Relaxed surfaces of AgInW2O8 (P2/c)

Miller indices refer to the conventional cell with roughly a = 10.3 Å, b = 5.8 Å, c = 5.1 Å, beta = 90.8°. A slab's termination, or an adsorbate's site, needn't be the most stable one. Unless it was free, the lattice is the bulk crystal's, which may come from another functional.

A (010) slab (4 Ag, 4 In, 32 O and 8 W atoms), relaxed in r2SCAN+rVV10:
48
Lattice="5.0276 0 0 0.1762 10.2246 0 0 0 24.9317" pbc="T T F"
O 4.423 1.494 7.402
O 2.809 3.799 7.398
O 4.909 6.426 7.398
O 3.295 8.731 7.402
Ag 1.257 0 7.715
In 1.345 5.112 8.16
W 3.654 2.608 8.485
W 4.064 7.616 8.485
O 0.115 3.74 8.99
O 2.575 6.484 8.99
O 2.144 1.663 9.076
O 0.546 8.561 9.076
O 2.65 3.817 10.126
O 5.068 6.408 10.126
O 4.643 1.73 10.154
O 3.074 8.495 10.154
W 1.18 2.597 10.637
W 1.51 7.627 10.637
In 3.859 5.112 11.327
Ag 3.771 0 11.372
O 1.888 1.499 11.767
O 0.523 3.915 11.785
O 2.167 6.31 11.785
O 0.802 8.726 11.767
O 3.037 3.915 13.146
O 4.681 6.31 13.146
O 4.402 1.499 13.164
O 3.315 8.726 13.164
Ag 1.257 0 13.559
In 1.345 5.112 13.604
W 3.694 2.597 14.294
W 4.024 7.627 14.294
O 2.13 1.73 14.777
O 0.136 3.817 14.805
O 2.554 6.408 14.805
O 0.56 8.495 14.777
O 4.657 1.663 15.855
O 2.629 3.74 15.941
O 5.089 6.484 15.941
O 3.06 8.561 15.855
W 1.14 2.608 16.447
W 1.55 7.616 16.447
In 3.859 5.112 16.772
Ag 3.771 0 17.217
O 1.909 1.494 17.53
O 0.295 3.799 17.533
O 2.395 6.426 17.533
O 0.781 8.731 17.53

A (100) slab (4 Ag, 4 In, 32 O and 8 W atoms), relaxed in r2SCAN+rVV10:
48
Lattice="5.0276 0 0 0 5.8008 0 0 0 35.1892" pbc="T T F"
Ag 3.787 4.82 7.672
O 3.072 0.763 8.841
O 0.655 5.004 8.827
O 0.273 2.34 9.126
O 2.802 3.425 9.111
W 3.758 1.85 9.995
W 1.234 3.908 10.043
O 2.202 2.307 11.136
O 4.714 3.51 11.15
O 4.434 0.696 11.301
O 1.924 5.092 11.304
In 1.164 1.088 12.478
In 3.679 4.725 12.496
O 2.92 0.71 13.666
O 0.413 5.1 13.671
O 0.125 2.308 13.824
O 2.64 3.497 13.828
W 3.614 1.866 14.952
W 1.101 3.938 14.954
O 2.055 2.349 15.862
O 4.568 3.452 15.863
O 4.285 0.747 16.094
O 1.771 5.052 16.101
Ag 1.079 1.089 17.593
Ag 3.596 4.712 17.596
O 2.904 0.748 19.088
O 0.391 5.054 19.095
O 0.107 2.348 19.327
O 2.62 3.452 19.327
W 3.574 1.863 20.235
W 1.061 3.935 20.238
O 2.036 2.303 21.361
O 4.55 3.493 21.365
O 4.262 0.701 21.518
O 1.755 5.091 21.523
In 0.997 1.076 22.693
In 3.511 4.713 22.711
O 2.751 0.709 23.886
O 0.241 5.105 23.888
O 4.989 2.29 24.039
O 2.473 3.494 24.053
W 3.442 1.892 25.146
W 0.917 3.951 25.194
O 1.873 2.375 26.078
O 4.402 3.461 26.063
O 1.603 5.037 26.348
O 4.02 0.797 26.362
Ag 0.888 0.981 27.517

A (110) slab (6 Ag, 6 In, 48 O and 12 W atoms), relaxed in r2SCAN+rVV10 with the first 42 atoms held:
72
Lattice="5.0276 0 0 0.1762 11.7555 0 0 0 32.1421" pbc="T T F"
Ag 1.433 9.429 11.971
O 2.82 2.141 12.203
O 2.406 11.561 12.212
O 2.101 5.126 12.352
O 3.253 7.959 12.415
In 3.859 3.911 12.605
W 1.279 1.38 13.143
O 4.744 0.351 13.173
O 0.589 3.071 13.518
O 4.614 5.822 13.579
O 0.46 8.542 13.924
W 3.925 7.513 13.954
In 1.345 4.982 14.492
O 1.951 0.934 14.681
O 3.103 3.767 14.744
O 2.384 6.752 14.894
O 2.974 9.088 14.885
Ag 3.947 11.219 15.126
W 1.411 8.534 15.753
O 4.898 7.337 15.925
O 4.465 1.672 15.982
O 0.306 4.419 16.217
O 0.739 10.083 16.16
W 3.793 3.222 16.389
Ag 1.257 0.536 17.016
O 2.82 5.004 17.248
O 2.23 2.668 17.257
O 2.101 7.988 17.398
O 3.253 10.821 17.461
In 3.859 6.773 17.65
O 4.744 3.213 18.218
W 1.279 4.242 18.188
O 0.589 5.934 18.563
O 4.614 8.684 18.624
W 3.925 10.376 19
O 0.46 11.405 18.969
In 1.345 7.844 19.538
O 1.951 3.797 19.727
O 3.103 6.629 19.79
O 2.798 0.195 19.931
O 2.384 9.614 19.939
Ag 3.771 2.326 20.171
O 3.399 5.142 7.355
O 4.9 3.139 8.476
W 4.098 4.746 8.849
O 0.58 5.839 8.95
In 1.357 2.435 9.715
O 2.897 0.957 9.78
O 2.583 4.024 9.862
O 3.106 6.353 9.908
Ag 3.93 8.441 10.197
W 1.507 5.784 10.691
O 4.545 10.552 10.752
O 5.075 4.44 10.909
O 0.267 1.499 11.154
O 0.829 7.308 11.194
W 3.737 0.364 11.262
O 4.374 4.447 20.948
W 1.467 11.392 20.88
O 4.937 10.256 20.988
O 0.129 7.316 21.233
O 0.659 1.203 21.39
W 3.697 5.972 21.451
Ag 1.274 3.314 21.945
O 2.098 5.402 22.234
O 2.62 7.731 22.28
In 3.847 9.321 22.427
O 2.307 10.798 22.362
O 4.624 5.917 23.192
W 1.106 7.009 23.293
O 0.304 8.616 23.666
O 1.805 6.614 24.787

A (010) slab (6 Ag, 6 In, 48 O and 12 W atoms), relaxed in r2SCAN+rVV10 with the first 32 atoms held:
72
Lattice="5.0276 0 0 0.1762 10.2246 0 0 0 30.7324" pbc="T T F"
O 1.951 1.498 11.718
O 0.739 8.726 11.718
O 0.589 3.931 11.761
O 2.101 6.293 11.761
O 4.465 1.498 13.213
O 3.103 3.931 13.171
O 4.614 6.293 13.171
O 3.253 8.726 13.213
Ag 1.257 0 13.552
In 1.345 5.112 13.551
W 3.793 2.645 14.332
W 3.925 7.58 14.332
O 2.23 1.735 14.814
O 0.306 3.771 14.773
O 2.384 6.453 14.773
O 0.46 8.489 14.814
O 4.744 1.735 15.919
O 2.974 8.489 15.919
O 2.82 3.771 15.959
O 4.898 6.453 15.959
W 1.279 2.645 16.4
W 1.411 7.58 16.4
Ag 3.771 0 17.18
In 3.859 5.112 17.181
O 1.951 1.498 17.519
O 0.739 8.726 17.519
O 0.589 3.931 17.562
O 2.101 6.293 17.562
O 4.465 1.498 19.014
O 3.103 3.931 18.972
O 4.614 6.293 18.972
O 3.253 8.726 19.014
O 4.449 1.5 7.39
O 2.843 3.811 7.38
O 4.875 6.414 7.38
O 3.268 8.725 7.39
Ag 1.257 0 7.704
In 1.345 5.112 8.089
W 3.681 2.617 8.472
W 4.036 7.608 8.472
O 2.166 1.672 9.044
O 0.158 3.738 8.968
O 2.532 6.487 8.968
O 0.524 8.553 9.044
O 4.673 1.734 10.147
O 2.703 3.808 10.112
O 5.015 6.417 10.112
O 3.044 8.491 10.147
W 1.215 2.6 10.61
W 1.475 7.624 10.61
In 3.859 5.112 11.338
Ag 3.771 0 11.401
Ag 1.257 0 19.332
In 1.345 5.112 19.395
W 3.729 2.6 20.122
W 3.988 7.624 20.122
O 2.159 1.734 20.586
O 0.189 3.808 20.62
O 2.501 6.417 20.62
O 0.531 8.491 20.586
O 4.68 1.672 21.689
O 3.038 8.553 21.689
O 2.672 3.738 21.764
O 5.046 6.487 21.764
W 1.167 2.617 22.26
W 1.523 7.608 22.26
In 3.859 5.112 22.643
Ag 3.771 0 23.028
O 1.935 1.5 23.343
O 0.755 8.725 23.343
O 0.329 3.811 23.352
O 2.361 6.414 23.352
